Relaxed surfaces of AgNaLu2O4 (P-3m1)

Miller indices refer to the conventional cell with roughly a = 3.4 Å, c = 11.7 Å. A slab's termination, or an adsorbate's site, needn't be the most stable one. Unless it was free, the lattice is the bulk crystal's, which may come from another functional.

A (01-12) slab (4 Ag, 8 Lu, 4 Na and 16 O atoms), relaxed in r2SCAN+rVV10:
32
Lattice="3.3527 0 0 0 13.0503 0 0 0 24.8775" pbc="T T F"
O 0 1.918 7.811
Lu 1.676 3.148 8.226
O 0 4.7 8.487
Na 1.676 6.529 8.523
Ag 0 0.056 8.667
O 0 8.311 8.823
Lu 1.676 9.636 9.111
O 0 11.126 9.317
O 1.676 3.204 10.346
Lu 0 4.617 10.682
O 1.676 6.029 11.101
Ag 1.676 1.311 11.163
Na 0 7.793 11.205
O 1.676 9.64 11.241
Lu 0 11.151 11.536
O 1.676 12.471 11.976
O 0 4.455 12.902
Lu 1.676 5.775 13.341
O 0 7.286 13.637
Ag 0 2.565 13.714
Na 1.676 9.133 13.672
O 0 10.897 13.776
Lu 1.676 12.31 14.196
O 0 0.672 14.531
O 1.676 5.8 15.561
Lu 0 7.29 15.766
O 1.676 8.615 16.055
Ag 1.676 3.82 16.211
Na 0 10.398 16.354
O 1.676 12.226 16.39
Lu 0 0.728 16.651
O 1.676 1.958 17.067

A (0001) slab (2 Ag, 4 Lu, 2 Na and 8 O atoms), relaxed in r2SCAN+rVV10:
16
Lattice="3.3527 0 0 0 5.807 0 0 0 26.9271" pbc="T T F"
Na 0 0.128 7.954
O 1.676 4.933 9.12
O 0 1.832 9.324
Lu 0 3.827 10.198
Lu 1.676 0.961 10.507
O 1.676 2.972 11.355
O 0 5.691 11.447
Ag 1.676 3.048 13.42
Ag 0 5.663 13.507
O 1.676 3.019 15.48
O 0 5.739 15.572
Lu 0 1.943 16.421
Lu 1.676 4.884 16.729
O 1.676 1.072 17.603
O 0 3.777 17.807
Na 1.676 2.775 18.973

A (01-13) slab (10 Ag, 20 Lu, 10 Na and 40 O atoms), relaxed in r2SCAN+rVV10:
80
Lattice="6.7053 0 0 -1.6763 14.5761 0 0 0 26.8802" pbc="T T F"
Ag 0 0.399 8.456
O 1.675 3.485 8.771
O 5.03 3.487 8.771
Na -0.003 8.211 8.78
Na 3.355 8.211 8.781
O 1.676 9.954 8.791
O 5.029 9.99 8.782
Lu 0.023 11.366 8.838
Lu 3.329 11.366 8.838
O 1.676 12.786 8.825
O 5.029 12.854 8.785
Lu 0.001 4.8 9.02
Lu 3.352 4.799 9.011
O 1.676 6.326 9.019
O 5.029 6.328 9.021
Ag 1.717 1.871 10.009
Ag 4.988 1.871 10.008
Lu 1.676 13.283 10.888
O -0.006 11.736 10.962
O 3.359 11.736 10.962
Lu 5.029 13.216 10.995
O 1.666 0.117 11.111
O 5.04 0.117 11.11
O 0.001 5.165 11.102
O 3.352 5.165 11.096
Lu 1.676 6.638 11.212
Lu 5.029 6.631 11.212
Na 1.676 9.906 11.194
Na 5.029 9.889 11.178
O -0.002 8.088 11.345
O 3.355 8.087 11.345
Ag 0.002 3.483 12.3
Ag 3.35 3.48 12.284
O 1.676 13.47 13.212
O 5.029 13.458 13.221
Lu 1.683 0.372 13.302
Lu 5.023 0.372 13.301
O 1.676 6.877 13.408
O 5.029 6.869 13.412
Na 0 11.626 13.44
Na 3.353 11.626 13.44
O 0 1.799 13.473
O 3.353 1.806 13.469
Lu -0.006 8.303 13.579
Lu 3.359 8.303 13.579
O 1.676 9.794 13.66
O 5.029 9.781 13.669
Ag 1.674 5.192 14.581
Ag 5.031 5.195 14.596
O 1.679 0.588 15.535
O 5.027 0.588 15.535
Lu 0 2.038 15.668
Lu 3.353 2.044 15.668
Na 5.029 13.346 15.686
Na 1.676 13.362 15.702
O 1.675 3.51 15.778
O 5.03 3.511 15.785
O 0.011 8.558 15.77
O 3.342 8.558 15.77
Lu 1.676 10.036 15.885
O 0.006 11.515 15.918
O 3.346 11.515 15.918
Lu 5.029 9.969 15.992
Ag -0.041 6.805 16.871
Ag 3.393 6.804 16.872
O 0 2.35 17.861
O 3.352 2.348 17.86
Lu 1.676 3.875 17.86
Lu 5.03 3.877 17.869
Lu -0.023 11.886 18.042
Lu 3.376 11.886 18.042
Na 1.679 0.464 18.1
Na 5.027 0.464 18.099
O 0.001 5.19 18.109
O 3.352 5.189 18.109
O 1.676 10.397 18.096
O 5.029 10.465 18.055
O 1.676 13.261 18.098
O 5.029 13.297 18.089
Ag 1.676 8.276 18.424

A (01-14) slab (10 Ag, 20 Lu, 10 Na and 40 O atoms), relaxed in r2SCAN+rVV10:
80
Lattice="6.7053 0 0 0 16.4765 0 0 0 25.5376" pbc="T T F"
Na 0.01 7.854 7.574
O 1.584 6.341 8.116
O 5.129 6.34 8.103
O 1.733 3.541 8.245
O 4.976 3.537 8.267
Lu 3.356 4.967 8.254
Ag 6.686 0.562 8.398
Lu 0.002 4.783 8.465
O 6.702 14.972 9.015
O 3.355 14.91 9.068
Lu 1.698 13.513 9.272
Lu 5.007 13.508 9.279
O 0.002 12.124 9.398
O 3.35 12.101 9.421
Ag 1.775 2.156 9.716
Ag 4.932 2.165 9.753
Na 1.708 10.416 9.753
Na 4.998 10.421 9.757
O 0.006 8.551 10.027
Lu 1.694 7.075 10.19
Lu 5.013 7.089 10.174
O 3.348 8.552 10.167
O 3.358 5.601 10.283
O 6.703 5.612 10.417
O 1.669 0.613 11.078
O 5.033 0.622 11.119
Lu 3.353 15.674 11.055
Lu 6.703 15.634 11.161
O 1.667 14.148 11.323
O 5.037 14.148 11.326
Ag 3.373 4.113 11.745
Ag 6.688 4.134 11.849
Na 0.02 12.323 11.805
Na 3.332 12.326 11.819
O 1.68 10.539 12.223
O 5.028 10.547 12.215
O 1.662 7.607 12.349
O 5.047 7.63 12.319
Lu 3.346 9.045 12.325
Lu 0.009 9.069 12.284
Lu 1.683 1.188 13.213
O 3.367 2.626 13.189
O 6.688 2.603 13.219
Lu 5.02 1.164 13.254
O 0.001 16.163 13.322
O 3.349 16.171 13.315
Ag 5.046 6.1 13.688
Na 1.697 14.383 13.719
Na 5.009 14.387 13.732
Ag 1.656 6.12 13.792
O 3.362 12.562 14.215
O 6.697 12.562 14.212
O 6.701 9.611 14.419
Lu 5.031 11.075 14.377
O 3.36 9.62 14.46
Lu 1.676 11.036 14.483
O 5.032 4.621 15.12
Lu 3.335 3.158 15.348
O 1.671 4.632 15.254
O 1.681 1.681 15.371
Lu 0.016 3.144 15.363
O 5.023 1.682 15.511
Ag 0.097 8.068 15.785
Ag 3.254 8.078 15.821
Na 0.031 16.289 15.78
Na 3.321 16.294 15.785
O 1.679 14.608 16.116
O 5.027 14.586 16.139
Lu 0.022 13.202 16.258
Lu 3.331 13.196 16.266
O 5.032 11.737 16.522
O 1.674 11.8 16.469
Lu 5.027 5.45 17.072
Ag 5.048 9.672 17.139
Lu 1.673 5.267 17.284
O 0.053 6.696 17.271
O 3.296 6.692 17.293
O 3.445 3.892 17.421
O 6.605 3.893 17.434
Na 5.019 2.379 17.963

A (01-14) slab (5 Ag, 10 Lu, 5 Na and 20 O atoms), relaxed in r2SCAN+rVV10:
40
Lattice="3.3527 0 0 0 16.4765 0 0 0 24.6874" pbc="T T F"
O 0 6.671 7.638
Lu 1.676 5.3 7.841
O 0 3.853 8.014
Na 1.676 2.19 8.188
O 0 0.24 8.696
O 0 13.87 8.839
Ag 1.676 10.969 8.878
Lu 1.676 15.256 8.9
Lu 0 7.494 9.563
O 1.676 8.967 9.601
O 1.676 6.006 9.903
Na 0 4.206 10.348
Ag 0 12.551 10.386
Lu 0 0.926 10.816
O 1.676 2.345 10.758
O 1.676 15.894 10.908
O 0 10.986 11.716
Lu 1.676 9.453 11.755
O 0 8.041 11.891
Na 1.676 6.192 12.344
Ag 1.676 14.43 12.344
O 0 4.342 12.796
Lu 1.676 2.93 12.932
O 0 1.397 12.971
O 1.676 12.965 13.779
O 1.676 10.039 13.929
Lu 0 11.457 13.872
Na 0 8.177 14.339
Ag 0 16.309 14.301
O 1.676 6.377 14.785
O 1.676 3.417 15.086
Lu 0 4.889 15.125
Ag 1.676 1.414 15.81
Lu 1.676 13.603 15.788
O 0 14.99 15.849
O 0 12.143 15.992
Na 1.676 10.193 16.499
O 0 8.53 16.674
Lu 1.676 7.084 16.846
O 0 5.712 17.05

A (0001) slab (4 Ag, 8 Lu, 4 Na and 16 O atoms), relaxed in r2SCAN+rVV10 with the first 18 atoms held:
32
Lattice="3.3527 0 0 0 5.807 0 0 0 38.6142" pbc="T T F"
Ag 0 0 13.464
Ag 1.676 2.904 13.464
O 0 0 15.528
O 1.676 2.904 15.528
Lu 0 1.936 16.595
Lu 1.676 4.839 16.595
O 1.676 0.968 17.751
O 0 3.871 17.751
Na 0 0 19.307
Na 1.676 2.904 19.307
O 0 1.936 20.863
O 1.676 4.839 20.863
Lu 1.676 0.968 22.019
Lu 0 3.871 22.019
O 0 0 23.087
O 1.676 2.904 23.087
Ag 0 0 25.151
Ag 1.676 2.904 25.151
Na 0 0.119 7.954
O 1.676 4.931 9.129
O 0 1.85 9.31
Lu 0 3.833 10.22
Lu 1.676 0.976 10.484
O 1.676 2.969 11.384
O 0 5.715 11.421
O 1.676 2.995 27.193
O 0 5.742 27.231
Lu 0 1.928 28.13
Lu 1.676 4.877 28.394
O 1.676 1.053 29.304
O 0 3.78 29.485
Na 1.676 2.785 30.66

A (01-12) slab (6 Ag, 12 Lu, 6 Na and 24 O atoms), relaxed in r2SCAN+rVV10 with the first 18 atoms held:
48
Lattice="3.3527 0 0 0 13.0503 0 0 0 30.0779" pbc="T T F"
O 1.676 12.494 12.057
O 0 4.432 12.82
Lu 1.676 5.819 13.212
O 0 7.285 13.564
Ag 0 2.584 13.739
Na 1.676 9.109 13.739
O 0 10.933 13.913
Lu 1.676 12.399 14.266
O 0 0.736 14.657
O 1.676 5.724 15.421
Lu 0 7.111 15.812
O 1.676 8.577 16.165
Ag 1.676 3.876 16.339
Na 0 10.401 16.339
O 1.676 12.225 16.514
Lu 0 0.641 16.866
O 1.676 2.028 17.257
O 0 7.016 18.021
O 0 1.905 7.757
Lu 1.676 3.144 8.152
O 0 4.692 8.418
Na 1.676 6.557 8.518
Ag 0 0.082 8.702
O 0 8.374 8.854
Lu 1.676 9.69 9.174
O 0 11.175 9.423
O 1.676 3.176 10.273
Lu 0 4.586 10.611
O 1.676 6.019 10.996
Ag 1.676 1.304 11.153
Na 0 7.805 11.188
O 1.676 9.661 11.311
Lu 0 11.154 11.639
Lu 1.676 8.356 18.439
O 0 9.849 18.767
Ag 0 5.156 18.925
Na 1.676 11.705 18.89
O 0 0.441 19.082
Lu 1.676 1.874 19.467
O 0 3.284 19.805
O 1.676 8.335 20.655
Lu 0 9.82 20.904
O 1.676 11.136 21.224
Ag 1.676 6.378 21.375
Na 0 12.953 21.56
O 1.676 1.768 21.66
Lu 0 3.316 21.926
O 1.676 4.555 22.321
